Relaxed structures from a DFT study of interstitial F at the Σ5 (310)[001] symmetric tilt grain boundary in CsCl-type RuAl

They can include metastable forms and reference structures, such as a clean host or a free molecule. Learned potentials proposed many of the starting structures, and made any amorphous part.

A periodic cell (Al78FRu78), relaxed in r2SCAN with the first 24 atoms held:
157
Lattice="8.9491 0 0 0 9.4332 0 0 0 25.0331" pbc="T T T"
Ru 1.492 8.683 0.612
Ru 4.475 8.683 0.612
Ru 7.458 8.683 0.612
Al 0 4.099 0.861
Al 2.983 4.099 0.861
Al 5.966 4.099 0.861
Ru 1.492 5.923 1.692
Ru 4.475 5.923 1.692
Ru 7.458 5.923 1.692
Al 0 0.98 1.961
Al 2.983 0.98 1.961
Al 5.966 0.98 1.961
Al 0 8.631 23.527
Al 2.983 8.631 23.527
Al 5.966 8.631 23.527
Ru 1.492 3.82 23.87
Ru 4.475 3.82 23.87
Ru 7.458 3.82 23.87
Al 0 1.786 24.472
Al 2.983 1.786 24.472
Al 5.966 1.786 24.472
Ru 0 6.539 24.729
Ru 2.983 6.539 24.729
Ru 5.966 6.539 24.729
Ru 1.493 2.953 2.529
Ru 4.476 2.952 2.528
Ru 7.459 2.953 2.529
Al 0.002 7.75 2.62
Al 2.985 7.75 2.62
Al 5.968 7.75 2.619
Al 0.003 4.797 3.611
Al 2.987 4.797 3.61
Al 5.97 4.796 3.61
Ru 1.494 0.094 3.675
Ru 4.478 0.095 3.672
Ru 7.46 0.094 3.674
Al 0.005 2.02 4.523
Al 2.988 2.02 4.523
Al 5.972 2.021 4.522
Ru 1.496 6.705 4.466
Ru 4.481 6.704 4.466
Ru 7.461 6.706 4.466
Ru 1.498 3.854 5.468
Ru 4.481 3.853 5.468
Ru 7.463 3.854 5.469
Al 0.004 8.534 5.524
Al 2.996 8.536 5.521
Al 5.968 8.537 5.523
Al 0.007 5.777 6.341
Al 2.995 5.775 6.338
Al 5.973 5.776 6.34
Ru 1.501 1.018 6.405
Ru 4.484 1.022 6.405
Ru 7.465 1.022 6.405
Al 0.01 2.856 7.367
Al 2.995 2.852 7.368
Al 5.973 2.852 7.369
Ru 1.512 7.601 7.358
Ru 4.487 7.601 7.383
Ru 7.456 7.605 7.37
Ru 1.511 4.785 8.197
Ru 4.488 4.789 8.198
Ru 7.46 4.785 8.201
Al 0.005 0.099 8.264
Al 3.009 0.102 8.268
Al 5.973 0.105 8.272
Al 0.008 6.561 9.176
Ru 1.502 1.943 9.332
Ru 7.474 1.949 9.338
Al 3.015 6.562 9.253
Al 5.974 6.573 9.263
Ru 4.481 1.945 9.351
Al 0.013 3.904 9.96
Al 3.008 3.897 9.966
Al 5.967 3.893 9.96
Ru 1.524 8.445 10.08
Ru 7.466 8.472 10.128
Ru 4.504 8.478 10.151
Al 0.017 0.782 11.047
Al 2.964 0.773 11.049
Al 5.993 0.801 11.049
Ru 1.528 5.502 11.307
Ru 7.444 5.515 11.316
Ru 4.502 5.561 11.308
Al 8.934 7.404 11.646
Al 3.059 7.559 11.848
Al 6.003 7.611 11.908
Ru 3.023 2.938 12.212
Ru 5.933 2.951 12.207
Ru 8.902 2.951 12.206
F 0.688 8.118 13.076
Ru 4.464 0.804 13.167
Ru 7.421 0.931 13.21
Ru 1.514 1.012 13.202
Al 2.978 5.409 13.407
Al 5.959 5.4 13.405
Al 8.93 5.358 13.417
Ru 1.494 3.579 14.201
Ru 4.468 3.565 14.221
Ru 7.427 3.564 14.226
Al 3.025 8.481 14.488
Al 5.979 8.48 14.469
Al 8.819 8.474 14.588
Ru 4.478 6.506 15.122
Al 2.991 1.736 15.196
Al 5.941 1.732 15.189
Al 8.938 1.74 15.191
Ru 1.493 6.477 15.188
Ru 7.439 6.477 15.157
Al 2.981 4.642 16.163
Al 5.947 4.633 16.178
Al 8.941 4.626 16.169
Ru 1.486 9.357 16.199
Ru 4.479 9.355 16.225
Ru 7.423 9.376 16.261
Ru 1.487 2.74 17.033
Ru 4.465 2.741 17.04
Ru 7.449 2.74 17.038
Al 2.982 7.438 17.093
Al 5.953 7.427 17.098
Al 8.943 7.435 17.11
Ru 1.487 5.572 18.04
Ru 4.465 5.577 18.04
Ru 7.451 5.575 18.044
Al 0.002 0.897 18.086
Al 2.976 0.892 18.079
Al 5.949 0.902 18.101
Al 2.976 3.654 18.914
Al 5.959 3.654 18.916
Al 8.944 3.652 18.913
Ru 1.487 8.411 18.973
Ru 4.467 8.407 18.975
Ru 7.45 8.409 18.977
Ru 1.488 1.82 19.941
Ru 4.465 1.822 19.946
Ru 7.454 1.821 19.945
Al 2.976 6.554 19.928
Al 5.96 6.555 19.929
Al 8.946 6.555 19.929
Ru 1.486 4.617 20.777
Ru 4.469 4.617 20.777
Ru 7.454 4.617 20.777
Al 2.979 9.33 20.835
Al 5.961 9.331 20.836
Al 8.945 9.33 20.834
Al 2.979 2.831 21.829
Al 5.963 2.831 21.827
Al 8.947 2.83 21.827
Ru 1.488 7.453 21.88
Ru 4.471 7.453 21.881
Ru 7.454 7.452 21.882
Al 2.98 5.491 22.541
Al 5.963 5.49 22.541
Al 8.946 5.491 22.541
Ru 1.49 0.955 22.707
Ru 4.473 0.955 22.708
Ru 7.456 0.955 22.708

A slab (Al78FRu78, net moment 1.6 μB), relaxed in r2SCAN with the first 24 atoms held:
157
Lattice="8.9491 0 0 0 9.4332 0 0 0 37.64" pbc="T T F"
Al 0.002 8.624 17.707
Al 2.985 8.624 17.707
Al 5.968 8.624 17.707
Ru 1.493 3.805 18.046
Ru 4.476 3.805 18.046
Ru 7.459 3.805 18.046
Al 0.002 1.776 18.647
Al 2.985 1.776 18.647
Al 5.968 1.776 18.647
Ru 0.002 6.536 18.913
Ru 2.985 6.536 18.913
Ru 5.968 6.536 18.913
Ru 1.493 8.679 19.827
Ru 4.476 8.679 19.827
Ru 7.459 8.679 19.827
Al 0.002 4.094 20.071
Al 2.985 4.094 20.071
Al 5.968 4.094 20.071
Ru 1.493 5.921 20.908
Ru 4.476 5.921 20.908
Ru 7.459 5.921 20.908
Al 0.002 0.979 21.171
Al 2.985 0.979 21.171
Al 5.968 0.979 21.171
F 2.986 5.782 5.774
Ru 2.986 2.699 6.461
Ru 6.004 2.715 6.489
Ru 8.915 2.716 6.49
Al 2.985 5.491 7.436
Ru 1.503 0.95 7.508
Ru 4.47 0.95 7.508
Ru 7.461 0.937 7.504
Al 0.005 5.397 7.627
Al 5.965 5.397 7.627
Ru 1.516 3.565 8.351
Ru 4.455 3.565 8.351
Ru 7.46 3.559 8.381
Al 0.018 8.389 8.444
Al 2.985 8.401 8.442
Al 5.954 8.39 8.444
Ru 1.506 6.48 9.239
Ru 4.465 6.48 9.239
Ru 7.46 6.486 9.252
Al 0.011 1.712 9.437
Al 2.985 1.711 9.441
Al 5.96 1.712 9.437
Al 0.009 4.636 10.334
Al 2.985 4.637 10.31
Al 5.961 4.636 10.334
Ru 1.495 9.28 10.326
Ru 4.477 9.28 10.325
Ru 7.46 9.278 10.315
Ru 1.496 2.736 11.221
Ru 4.474 2.736 11.221
Ru 7.459 2.734 11.216
Al 0.006 7.402 11.218
Al 2.985 7.403 11.22
Al 5.964 7.402 11.218
Al 0.001 0.845 12.195
Al 2.985 0.845 12.199
Al 5.97 0.844 12.195
Ru 1.496 5.552 12.199
Ru 4.473 5.552 12.199
Ru 7.459 5.556 12.198
Al 0 3.639 13.098
Al 2.985 3.637 13.1
Al 5.969 3.639 13.098
Ru 1.493 8.38 13.121
Ru 4.477 8.38 13.121
Ru 7.46 8.38 13.118
Ru 1.492 1.784 14.084
Ru 4.478 1.784 14.084
Ru 7.459 1.784 14.084
Al 0.001 6.533 14.091
Al 2.985 6.534 14.093
Al 5.968 6.534 14.091
Ru 1.493 4.601 14.955
Ru 4.476 4.601 14.955
Ru 7.459 4.601 14.955
Al 0.001 9.307 14.994
Al 2.985 9.308 14.994
Al 5.969 9.307 14.994
Al 0.002 2.809 15.983
Al 2.985 2.808 15.983
Al 5.968 2.809 15.983
Ru 1.493 7.439 16.049
Ru 4.476 7.439 16.049
Ru 7.459 7.439 16.048
Al 0.001 5.479 16.721
Al 2.984 5.479 16.721
Al 5.968 5.479 16.721
Ru 1.493 0.942 16.873
Ru 4.476 0.942 16.872
Ru 7.46 0.942 16.873
Ru 1.493 2.96 21.758
Ru 4.476 2.96 21.758
Ru 7.459 2.96 21.758
Al 0.001 7.744 21.859
Al 2.985 7.744 21.859
Al 5.968 7.744 21.859
Al 0.002 4.818 22.831
Al 2.985 4.818 22.831
Al 5.968 4.818 22.831
Ru 1.493 0.104 22.896
Ru 4.476 0.104 22.896
Ru 7.459 0.104 22.896
Ru 1.493 6.716 23.721
Ru 4.476 6.716 23.721
Ru 7.459 6.716 23.721
Al 0.002 2.025 23.753
Al 2.985 2.025 23.753
Al 5.968 2.025 23.753
Ru 1.494 3.871 24.693
Ru 4.477 3.871 24.693
Ru 7.46 3.871 24.693
Al 0.002 8.561 24.753
Al 2.985 8.561 24.753
Al 5.968 8.561 24.753
Al 0.003 5.782 25.607
Al 2.986 5.782 25.607
Al 5.969 5.782 25.607
Ru 1.494 1.042 25.653
Ru 4.477 1.042 25.653
Ru 7.46 1.042 25.653
Al 0.003 2.914 26.589
Al 2.986 2.914 26.589
Al 5.969 2.914 26.589
Ru 1.494 7.639 26.611
Ru 4.477 7.639 26.611
Ru 7.46 7.639 26.611
Al 0.004 0.091 27.541
Al 2.987 0.091 27.541
Al 5.97 0.091 27.541
Ru 1.495 4.809 27.464
Ru 4.478 4.809 27.464
Ru 7.461 4.809 27.464
Ru 1.496 2.013 28.548
Ru 4.479 2.013 28.548
Ru 7.462 2.013 28.548
Al 0.003 6.653 28.464
Al 2.986 6.653 28.464
Al 5.969 6.653 28.464
Al 0.003 3.894 29.334
Al 2.986 3.894 29.334
Al 5.97 3.894 29.334
Ru 1.495 8.554 29.495
Ru 4.478 8.554 29.495
Ru 7.462 8.554 29.495
Al 0.003 0.944 30.169
Al 2.986 0.944 30.169
Al 5.969 0.944 30.169
Ru 1.496 5.667 30.341
Ru 4.479 5.667 30.341
Ru 7.462 5.667 30.341
Al 0.003 7.441 31.14
Al 2.986 7.441 31.14
Al 5.969 7.441 31.14

A slab (Al78FRu78, net moment 4.2 μB), relaxed in r2SCAN with the first 24 atoms held:
157
Lattice="8.9491 0 0 0 9.4332 0 0 0 37.64" pbc="T T F"
Al 0.002 8.624 17.707
Al 2.985 8.624 17.707
Al 5.968 8.624 17.707
Ru 1.493 3.805 18.046
Ru 4.476 3.805 18.046
Ru 7.459 3.805 18.046
Al 0.002 1.776 18.647
Al 2.985 1.776 18.647
Al 5.968 1.776 18.647
Ru 0.002 6.536 18.913
Ru 2.985 6.536 18.913
Ru 5.968 6.536 18.913
Ru 1.493 8.679 19.827
Ru 4.476 8.679 19.827
Ru 7.459 8.679 19.827
Al 0.002 4.094 20.071
Al 2.985 4.094 20.071
Al 5.968 4.094 20.071
Ru 1.493 5.921 20.908
Ru 4.476 5.921 20.908
Ru 7.459 5.921 20.908
Al 0.002 0.979 21.171
Al 2.985 0.979 21.171
Al 5.968 0.979 21.171
Ru 0.004 2.754 6.496
Ru 2.987 2.754 6.496
Ru 5.97 2.754 6.495
Ru 1.496 0.965 7.484
Ru 4.479 0.965 7.484
Ru 7.462 0.965 7.484
Al 0.003 5.383 7.597
Al 2.986 5.383 7.597
Al 5.969 5.384 7.597
Ru 1.494 3.552 8.397
Ru 4.477 3.552 8.397
Ru 7.46 3.552 8.397
Al 0.003 8.408 8.424
Al 2.986 8.408 8.424
Al 5.969 8.408 8.424
Ru 1.495 6.485 9.229
Ru 4.478 6.485 9.229
Ru 7.461 6.485 9.229
Al 0.003 1.701 9.443
Al 2.986 1.701 9.443
Al 5.969 1.701 9.443
Al 0.003 4.644 10.338
Al 2.986 4.644 10.338
Al 5.969 4.644 10.338
Ru 1.495 9.275 10.315
Ru 4.478 9.275 10.315
Ru 7.461 9.275 10.315
Ru 1.494 2.732 11.223
Ru 4.477 2.732 11.223
Ru 7.46 2.732 11.223
Al 0.003 7.4 11.211
Al 2.986 7.4 11.211
Al 5.969 7.4 11.211
Al 0.003 0.842 12.195
Al 2.986 0.842 12.195
Al 5.969 0.842 12.195
Ru 1.494 5.556 12.201
Ru 4.477 5.556 12.201
Ru 7.46 5.556 12.201
Al 0.002 3.637 13.101
Al 2.985 3.637 13.101
Al 5.968 3.637 13.101
Ru 1.494 8.379 13.116
Ru 4.477 8.379 13.116
Ru 7.46 8.379 13.116
Ru 1.493 1.782 14.086
Ru 4.476 1.782 14.086
Ru 7.459 1.782 14.086
Al 0.002 6.535 14.093
Al 2.985 6.535 14.093
Al 5.968 6.535 14.093
Ru 1.493 4.601 14.955
Ru 4.476 4.601 14.955
Ru 7.459 4.601 14.955
Al 0.002 9.305 14.993
Al 2.985 9.305 14.993
Al 5.968 9.305 14.993
Al 0.002 2.809 15.983
Al 2.985 2.809 15.983
Al 5.968 2.809 15.983
Ru 1.493 7.44 16.048
Ru 4.476 7.44 16.048
Ru 7.459 7.44 16.048
Al 0.002 5.479 16.721
Al 2.985 5.479 16.721
Al 5.968 5.479 16.721
Ru 1.494 0.942 16.872
Ru 4.476 0.942 16.872
Ru 7.46 0.942 16.872
Ru 1.493 2.96 21.759
Ru 4.476 2.96 21.759
Ru 7.459 2.96 21.759
Al 0.001 7.744 21.859
Al 2.985 7.744 21.859
Al 5.968 7.744 21.859
Al 0.001 4.818 22.832
Al 2.985 4.819 22.832
Al 5.969 4.818 22.832
Ru 1.493 0.105 22.896
Ru 4.476 0.105 22.896
Ru 7.459 0.105 22.896
Ru 1.492 6.717 23.721
Ru 4.477 6.717 23.721
Ru 7.459 6.717 23.721
Al 0.002 2.026 23.754
Al 2.985 2.027 23.753
Al 5.968 2.026 23.754
Ru 1.493 3.872 24.694
Ru 4.477 3.872 24.694
Ru 7.46 3.871 24.697
Al 0.001 8.564 24.753
Al 2.985 8.563 24.751
Al 5.969 8.564 24.753
Al 0.001 5.784 25.606
Al 2.986 5.784 25.603
Al 5.97 5.784 25.606
Ru 1.498 1.042 25.653
Ru 4.473 1.042 25.653
Ru 7.46 1.046 25.653
Al 0.009 2.913 26.595
Al 2.986 2.917 26.591
Al 5.963 2.913 26.595
Ru 1.496 7.644 26.607
Ru 4.474 7.644 26.607
Ru 7.46 7.642 26.61
Al 0.007 0.096 27.539
Al 5.966 0.096 27.539
Ru 1.494 4.814 27.46
Ru 4.478 4.814 27.46
Ru 7.461 4.81 27.466
Al 2.987 0.103 27.567
Ru 7.461 2.013 28.539
Al 0.006 6.659 28.462
Al 2.986 6.656 28.46
Al 5.966 6.659 28.462
Ru 1.51 2.007 28.557
Ru 4.464 2.007 28.558
Al 0.008 3.887 29.331
Al 2.986 3.894 29.327
Al 5.965 3.887 29.33
Ru 1.508 8.569 29.487
Ru 4.466 8.568 29.485
Ru 7.462 8.555 29.48
Al 0.005 0.944 30.163
Al 5.968 0.943 30.163
Ru 1.495 5.67 30.331
Ru 4.479 5.67 30.33
Ru 7.462 5.679 30.338
Al 2.987 1.011 30.399
Al 0.017 7.462 31.124
Al 2.987 7.453 31.126
Al 5.957 7.461 31.124
F 2.987 1.496 32.012

A slab (Al78FRu78, net moment 4.2 μB), relaxed in r2SCAN with the first 24 atoms held:
157
Lattice="8.9491 0 0 0 9.4332 0 0 0 37.64" pbc="T T F"
Al 0.002 8.624 17.707
Al 2.985 8.624 17.707
Al 5.968 8.624 17.707
Ru 1.493 3.805 18.046
Ru 4.476 3.805 18.046
Ru 7.459 3.805 18.046
Al 0.002 1.776 18.647
Al 2.985 1.776 18.647
Al 5.968 1.776 18.647
Ru 0.002 6.536 18.913
Ru 2.985 6.536 18.913
Ru 5.968 6.536 18.913
Ru 1.493 8.679 19.827
Ru 4.476 8.679 19.827
Ru 7.459 8.679 19.827
Al 0.002 4.094 20.071
Al 2.985 4.094 20.071
Al 5.968 4.094 20.071
Ru 1.493 5.921 20.908
Ru 4.476 5.921 20.908
Ru 7.459 5.921 20.908
Al 0.002 0.979 21.171
Al 2.985 0.979 21.171
Al 5.968 0.979 21.171
Ru 0.004 2.754 6.495
Ru 2.987 2.754 6.495
Ru 5.97 2.754 6.495
Ru 1.496 0.965 7.484
Ru 4.478 0.965 7.483
Ru 7.462 0.965 7.483
Al 0.002 5.384 7.596
Al 2.985 5.384 7.596
Al 5.968 5.384 7.596
Ru 1.494 3.552 8.397
Ru 4.477 3.552 8.397
Ru 7.46 3.552 8.397
Al 0.003 8.408 8.424
Al 2.986 8.408 8.424
Al 5.969 8.408 8.424
Ru 1.495 6.486 9.228
Ru 4.478 6.486 9.228
Ru 7.461 6.486 9.228
Al 0.003 1.701 9.443
Al 2.986 1.701 9.443
Al 5.969 1.701 9.443
Al 0.002 4.644 10.338
Al 2.985 4.644 10.338
Al 5.968 4.644 10.338
Ru 1.494 9.275 10.314
Ru 4.478 9.275 10.314
Ru 7.46 9.275 10.314
Ru 1.494 2.733 11.223
Ru 4.477 2.733 11.223
Ru 7.46 2.733 11.223
Al 0.002 7.4 11.211
Al 2.986 7.4 11.211
Al 5.969 7.4 11.211
Al 0.002 0.842 12.195
Al 2.985 0.842 12.195
Al 5.968 0.842 12.195
Ru 1.494 5.556 12.2
Ru 4.477 5.556 12.2
Ru 7.46 5.556 12.2
Al 0.002 3.638 13.101
Al 2.985 3.638 13.101
Al 5.968 3.638 13.101
Ru 1.494 8.379 13.116
Ru 4.477 8.379 13.116
Ru 7.46 8.379 13.116
Ru 1.493 1.782 14.085
Ru 4.476 1.782 14.085
Ru 7.459 1.782 14.085
Al 0.002 6.535 14.093
Al 2.985 6.535 14.093
Al 5.968 6.535 14.093
Ru 1.493 4.602 14.955
Ru 4.476 4.602 14.955
Ru 7.459 4.602 14.955
Al 0.002 9.305 14.993
Al 2.985 9.305 14.993
Al 5.968 9.305 14.993
Al 0.002 2.809 15.983
Al 2.985 2.809 15.983
Al 5.968 2.809 15.983
Ru 1.493 7.44 16.048
Ru 4.476 7.44 16.048
Ru 7.459 7.44 16.048
Al 0.002 5.479 16.721
Al 2.985 5.479 16.721
Al 5.968 5.479 16.721
Ru 1.494 0.942 16.872
Ru 4.476 0.942 16.872
Ru 7.46 0.942 16.872
Ru 1.493 2.96 21.759
Ru 4.476 2.96 21.759
Ru 7.459 2.96 21.758
Al 0.001 7.744 21.859
Al 2.985 7.743 21.86
Al 5.967 7.744 21.859
Al 0.002 4.817 22.832
Al 2.985 4.817 22.833
Al 5.968 4.817 22.832
Ru 1.493 0.104 22.895
Ru 4.476 0.105 22.895
Ru 7.459 0.105 22.894
Ru 1.492 6.715 23.721
Ru 4.476 6.715 23.721
Ru 7.459 6.715 23.719
Al 0.002 2.024 23.755
Al 2.985 2.025 23.754
Al 5.969 2.024 23.755
Ru 1.492 3.871 24.696
Ru 4.478 3.871 24.696
Ru 7.459 3.87 24.694
Al -0.001 8.563 24.749
Al 2.985 8.563 24.749
Al 5.97 8.563 24.75
Al 2.985 5.782 25.605
Al 5.972 5.78 25.608
Al 8.948 5.78 25.608
Ru 1.494 1.041 25.653
Ru 4.477 1.041 25.654
Ru 7.46 1.041 25.657
Al 2.986 2.913 26.588
Al 5.972 2.913 26.595
Al 8.948 2.913 26.594
Ru 1.492 7.641 26.602
Ru 4.478 7.64 26.602
Ru 7.46 7.64 26.607
Al 0.006 0.092 27.543
Al 2.986 0.089 27.541
Al 5.966 0.091 27.543
Ru 1.496 4.813 27.463
Ru 4.476 4.813 27.463
Ru 7.46 4.806 27.474
Ru 1.494 2.008 28.543
Ru 4.479 2.008 28.544
Al 0.003 6.653 28.458
Al 2.986 6.674 28.46
Al 5.968 6.654 28.458
Ru 7.461 2.014 28.567
Al 0.017 3.896 29.347
Al 2.986 3.881 29.319
Al 5.955 3.896 29.348
Ru 1.505 8.543 29.504
Ru 4.469 8.543 29.506
Ru 7.461 8.548 29.471
Al 0.012 0.927 30.173
Al 2.985 0.939 30.169
Al 5.961 0.927 30.173
Ru 1.529 5.692 30.319
Ru 4.444 5.692 30.318
Ru 7.462 5.666 30.342
Al 5.978 7.443 31.123
Al 8.944 7.444 31.122
Al 2.986 7.539 31.34
F 2.987 7.968 32.964

A slab (Al78FRu78, net moment 3.7 μB), relaxed in r2SCAN with the first 24 atoms held:
157
Lattice="8.9491 0 0 0 9.4332 0 0 0 37.64" pbc="T T F"
Al 0.002 8.624 17.707
Al 2.985 8.624 17.707
Al 5.968 8.624 17.707
Ru 1.493 3.805 18.046
Ru 4.476 3.805 18.046
Ru 7.459 3.805 18.046
Al 0.002 1.776 18.647
Al 2.985 1.776 18.647
Al 5.968 1.776 18.647
Ru 0.002 6.536 18.913
Ru 2.985 6.536 18.913
Ru 5.968 6.536 18.913
Ru 1.493 8.679 19.827
Ru 4.476 8.679 19.827
Ru 7.459 8.679 19.827
Al 0.002 4.094 20.071
Al 2.985 4.094 20.071
Al 5.968 4.094 20.071
Ru 1.493 5.921 20.908
Ru 4.476 5.921 20.908
Ru 7.459 5.921 20.908
Al 0.002 0.979 21.171
Al 2.985 0.979 21.171
Al 5.968 0.979 21.171
F 1.494 5.896 6.239
Ru 0.047 2.698 6.482
Ru 2.942 2.697 6.482
Ru 5.968 2.716 6.482
Ru 1.495 0.939 7.535
Ru 4.462 0.958 7.498
Ru 7.476 0.958 7.497
Al 0.139 5.443 7.517
Al 2.849 5.442 7.516
Al 5.968 5.389 7.566
Ru 4.434 3.584 8.331
Ru 7.503 3.584 8.33
Ru 1.493 3.526 8.419
Al 5.969 8.394 8.423
Al 0.015 8.399 8.458
Al 2.973 8.4 8.458
Ru 4.45 6.476 9.181
Ru 7.488 6.475 9.181
Al 5.969 1.739 9.416
Ru 1.495 6.483 9.359
Al 2.997 1.705 9.456
Al 8.939 1.705 9.456
Al 2.995 4.63 10.33
Al 5.968 4.642 10.301
Al 8.942 4.631 10.33
Ru 1.494 9.277 10.344
Ru 4.489 9.283 10.311
Ru 7.449 9.282 10.311
Ru 1.493 2.731 11.239
Ru 4.482 2.739 11.214
Ru 7.455 2.739 11.215
Al 3.013 7.412 11.235
Al 5.968 7.391 11.183
Al 8.924 7.412 11.235
Al 2.995 0.843 12.201
Al 5.969 0.848 12.193
Al 8.941 0.843 12.201
Ru 1.493 5.553 12.21
Ru 4.484 5.553 12.19
Ru 7.452 5.553 12.19
Al 2.989 3.64 13.1
Al 5.968 3.639 13.099
Al 8.947 3.64 13.1
Ru 1.493 8.38 13.125
Ru 4.486 8.379 13.118
Ru 7.45 8.379 13.118
Ru 1.493 1.782 14.088
Ru 4.478 1.785 14.084
Ru 7.458 1.786 14.084
Al 2.99 6.534 14.091
Al 5.968 6.532 14.092
Al 8.946 6.534 14.091
Ru 1.493 4.601 14.954
Ru 4.476 4.603 14.955
Ru 7.459 4.603 14.955
Al 2.989 9.306 14.993
Al 5.968 9.31 14.997
Al 8.947 9.306 14.993
Al 0.001 2.809 15.984
Al 2.986 2.809 15.984
Al 5.968 2.809 15.983
Ru 1.493 7.44 16.047
Ru 4.476 7.44 16.049
Ru 7.459 7.44 16.049
Al 0.002 5.48 16.72
Al 2.984 5.48 16.72
Al 5.968 5.48 16.721
Ru 1.493 0.942 16.872
Ru 4.476 0.943 16.873
Ru 7.46 0.943 16.873
Ru 1.493 2.959 21.757
Ru 4.476 2.96 21.758
Ru 7.459 2.96 21.758
Al 0.002 7.744 21.859
Al 2.984 7.744 21.859
Al 5.968 7.744 21.859
Al 0.002 4.818 22.831
Al 2.985 4.818 22.831
Al 5.968 4.818 22.831
Ru 1.493 0.104 22.896
Ru 4.476 0.104 22.896
Ru 7.459 0.104 22.896
Ru 1.493 6.716 23.721
Ru 4.476 6.716 23.721
Ru 7.459 6.716 23.721
Al 0.002 2.025 23.753
Al 2.985 2.025 23.753
Al 5.968 2.025 23.753
Ru 1.494 3.871 24.693
Ru 4.477 3.871 24.693
Ru 7.46 3.871 24.693
Al 0.002 8.561 24.753
Al 2.985 8.561 24.753
Al 5.968 8.561 24.753
Al 0.003 5.782 25.607
Al 2.986 5.782 25.607
Al 5.969 5.782 25.607
Ru 1.494 1.042 25.653
Ru 4.477 1.042 25.653
Ru 7.46 1.042 25.653
Al 0.003 2.914 26.589
Al 2.986 2.914 26.589
Al 5.969 2.914 26.589
Ru 1.494 7.639 26.611
Ru 4.477 7.639 26.611
Ru 7.46 7.639 26.611
Al 0.004 0.091 27.541
Al 2.987 0.091 27.541
Al 5.97 0.091 27.541
Ru 1.495 4.809 27.464
Ru 4.478 4.809 27.464
Ru 7.461 4.809 27.464
Ru 1.496 2.013 28.548
Ru 4.479 2.013 28.548
Ru 7.462 2.013 28.548
Al 0.003 6.653 28.464
Al 2.986 6.653 28.464
Al 5.969 6.653 28.464
Al 0.003 3.894 29.334
Al 2.987 3.894 29.334
Al 5.97 3.894 29.334
Ru 1.496 8.554 29.495
Ru 4.479 8.554 29.495
Ru 7.462 8.554 29.495
Al 0.003 0.944 30.169
Al 2.986 0.944 30.169
Al 5.969 0.944 30.169
Ru 1.496 5.667 30.341
Ru 4.479 5.667 30.341
Ru 7.462 5.667 30.341
Al 0.003 7.44 31.14
Al 2.986 7.44 31.14
Al 5.969 7.44 31.14
